Relaxed structures: P2/c ScNbO4(010) on R-3m KLaTe2(10-14)

2 cells of ScNbO4(010) on 1 of KLaTe2(10-14), with [100] along [1-210]; the film is strained by −2.2% and −4.8% in the plane and +4.0% along its normal. The learned potential PET-MAD placed the film on the substrate, for up to three pairs of terminations. DFT then relaxed up to 6 Å on each side of the interface, with the rest of the substrate held and the rest of the film rigid, and the same atoms of each slab alone.

The interface (6 K, 6 La, 16 Nb, 64 O, 16 Sc and 12 Te atoms), relaxed in r2SCAN+rVV10:
120
Lattice="4.6917 0 0 0 9.7339 0 0 0 56" pbc="T T F"
Te 0.005 1.091 7.131
K 2.351 8.154 7.279
Te 0 5.429 7.438
La 2.349 3.167 7.512
Te 2.345 3.317 10.633
K 0 0.673 10.654
La 0.001 5.57 10.661
Te 2.341 7.782 10.799
Te 0 5.584 13.909
K 2.346 2.95 14.044
La 2.346 7.816 14.044
Te 0 0.315 14.178
Te 2.346 7.846 17.285
La 0 0.344 17.419
K 0 5.211 17.419
Te 2.346 2.576 17.554
Te 0 0.365 20.646
K 2.352 7.441 20.704
La 2.349 2.606 20.776
Te 0.008 4.803 21.03
Te 2.32 2.576 24.004
Te 2.412 7.079 24.046
K 0.017 9.683 24.188
La 0.013 4.867 24.367
O 1.123 0.834 26.634
O 3.631 4.008 26.57
O 1.064 5.646 26.585
O 3.542 8.876 26.648
Sc 2.352 2.401 27.011
Sc 2.341 7.27 26.989
Nb 4.691 9.707 27.807
Nb 4.684 4.833 27.874
O 3.612 1.552 28.293
O 1.108 3.282 28.3
O 3.582 6.389 28.292
O 1.069 8.127 28.275
O 1.045 0.84 29.529
O 3.641 3.954 29.518
O 1.047 5.719 29.514
O 3.645 8.836 29.527
Nb 0.004 2.388 29.997
Nb 4.689 7.288 29.989
Sc 2.344 4.841 30.801
Sc 2.346 9.705 30.805
O 3.473 1.645 31.198
O 1.22 3.166 31.188
O 3.474 6.513 31.185
O 1.221 8.029 31.191
O 1.222 0.731 32.521
O 3.475 4.078 32.516
O 1.222 5.598 32.521
O 3.475 8.945 32.516
Sc 2.345 2.406 32.916
Sc 2.345 7.273 32.916
Nb 4.69 4.839 33.716
Nb 4.69 9.706 33.716
O 3.639 1.524 34.21
O 1.055 3.29 34.211
O 3.639 6.391 34.21
O 1.055 8.157 34.211
O 1.053 0.855 35.4
O 3.637 3.956 35.397
O 1.053 5.722 35.4
O 3.637 8.823 35.397
Nb 4.69 2.405 35.893
Nb 4.69 7.272 35.893
Sc 2.344 4.839 36.694
Sc 2.344 9.706 36.694
O 3.474 1.645 37.092
O 1.22 3.165 37.09
O 3.474 6.512 37.092
O 1.22 8.032 37.09
O 1.222 0.731 38.422
O 3.475 4.078 38.417
O 1.222 5.598 38.422
O 3.475 8.945 38.417
Sc 2.345 2.406 38.818
Sc 2.345 7.273 38.818
Nb 4.69 4.839 39.617
Nb 4.69 9.706 39.617
O 3.639 1.524 40.112
O 1.055 3.29 40.112
O 3.639 6.391 40.112
O 1.055 8.157 40.112
O 1.053 0.855 41.301
O 3.637 3.956 41.298
O 1.053 5.722 41.301
O 3.637 8.823 41.298
Nb 4.69 2.405 41.794
Nb 4.69 7.272 41.794
Sc 2.344 4.839 42.595
Sc 2.344 9.706 42.595
O 3.474 1.645 42.993
O 1.22 3.165 42.991
O 3.474 6.512 42.993
O 1.22 8.032 42.991
O 1.223 0.74 44.295
O 3.473 4.069 44.29
O 1.223 5.607 44.295
O 3.473 8.936 44.29
Sc 2.345 2.407 44.724
Sc 2.345 7.274 44.724
Nb 4.69 4.839 45.47
Nb 4.69 9.706 45.47
O 3.631 1.496 46.006
O 1.06 3.317 46.007
O 3.631 6.363 46.006
O 1.06 8.184 46.007
O 1.074 0.898 47.157
O 3.612 3.912 47.152
O 1.074 5.765 47.157
O 3.612 8.779 47.152
Nb 4.686 2.404 47.747
Nb 4.686 7.271 47.747
Sc 2.341 4.835 48.289
Sc 2.341 9.702 48.289
O 3.567 1.466 48.885
O 1.106 3.348 48.888
O 3.567 6.333 48.885
O 1.106 8.215 48.888

The slab of R-3m KLaTe2(10-14) alone (6 K, 6 La and 12 Te atoms), relaxed in r2SCAN+rVV10:
24
Lattice="4.6917 0 0 0 9.7339 0 0 0 30.24" pbc="T T F"
Te 0.005 1.091 6.522
K 2.351 8.154 6.67
Te 0 5.429 6.829
La 2.349 3.167 6.903
K 0 0.673 10.045
Te 2.345 3.317 10.024
La 0.001 5.57 10.052
Te 2.341 7.782 10.19
Te 0 5.584 13.3
K 2.346 2.95 13.435
La 2.346 7.816 13.435
Te 0 0.315 13.569
Te 2.346 7.846 16.676
La 0 0.344 16.81
K 0 5.211 16.81
Te 2.346 2.576 16.945
Te 4.691 0.369 20.062
La 2.345 2.576 20.197
Te 4.691 4.84 20.227
K 2.345 7.489 20.204
Te 2.345 2.73 23.431
La 4.691 4.985 23.351
K 0 0.009 23.617
Te 2.345 7.077 23.722

The strained slab of P2/c ScNbO4(010) alone (16 Nb, 64 O and 16 Sc atoms), relaxed in r2SCAN+rVV10:
96
Lattice="4.6917 0 0 0 9.7339 0 0 0 35.84" pbc="T T F"
O 1.119 0.907 6.786
O 3.572 3.912 6.787
O 1.119 5.774 6.786
O 3.572 8.779 6.787
Sc 2.346 2.408 7.364
Sc 2.346 7.275 7.364
Nb 0 4.842 7.924
Nb 0 9.709 7.924
O 3.61 1.488 8.513
O 1.084 3.33 8.512
O 3.61 6.355 8.513
O 1.084 8.197 8.512
O 1.061 0.88 9.667
O 3.633 3.937 9.668
O 1.061 5.747 9.667
O 3.633 8.804 9.668
Nb 0.001 2.409 10.191
Nb 0.001 7.276 10.191
Sc 2.347 4.843 10.951
Sc 2.347 9.71 10.951
O 3.473 1.639 11.374
O 1.224 3.177 11.373
O 3.473 6.506 11.374
O 1.224 8.044 11.373
O 1.224 0.734 12.686
O 3.477 4.081 12.681
O 1.224 5.601 12.686
O 3.477 8.948 12.681
Sc 2.347 2.409 13.081
Sc 2.347 7.276 13.081
Nb 0 4.841 13.881
Nb 0 9.708 13.881
O 3.641 1.527 14.375
O 1.057 3.293 14.376
O 3.641 6.394 14.375
O 1.057 8.16 14.376
O 1.055 0.858 15.565
O 3.639 3.959 15.562
O 1.055 5.725 15.565
O 3.639 8.826 15.562
Nb 0 2.408 16.058
Nb 0 7.275 16.058
Sc 2.346 4.842 16.859
Sc 2.346 9.709 16.859
O 3.476 1.647 17.256
O 1.222 3.168 17.255
O 3.476 6.514 17.256
O 1.222 8.035 17.255
O 1.224 0.734 18.587
O 3.477 4.081 18.582
O 1.224 5.601 18.587
O 3.477 8.948 18.582
Sc 2.347 2.409 18.983
Sc 2.347 7.276 18.983
Nb 0 4.841 19.782
Nb 0 9.708 19.782
O 3.641 1.527 20.277
O 1.057 3.293 20.277
O 3.641 6.394 20.277
O 1.057 8.16 20.277
O 1.055 0.858 21.466
O 3.639 3.959 21.463
O 1.055 5.725 21.466
O 3.639 8.826 21.463
Nb 0 2.408 21.959
Nb 0 7.275 21.959
Sc 2.346 4.842 22.76
Sc 2.346 9.709 22.76
O 3.476 1.647 23.158
O 1.222 3.168 23.156
O 3.476 6.514 23.158
O 1.222 8.035 23.156
O 1.225 0.743 24.46
O 3.474 4.072 24.455
O 1.225 5.61 24.46
O 3.474 8.939 24.455
Sc 2.347 2.41 24.889
Sc 2.347 7.277 24.889
Nb 0 4.842 25.635
Nb 0 9.709 25.635
O 3.632 1.499 26.171
O 1.062 3.32 26.172
O 3.632 6.366 26.171
O 1.062 8.187 26.172
O 1.075 0.901 27.322
O 3.614 3.915 27.317
O 1.075 5.768 27.322
O 3.614 8.782 27.317
Nb 4.688 2.407 27.912
Nb 4.688 7.274 27.912
Sc 2.343 4.838 28.454
Sc 2.343 9.705 28.454
O 3.569 1.469 29.05
O 1.108 3.351 29.053
O 3.569 6.336 29.05
O 1.108 8.218 29.053
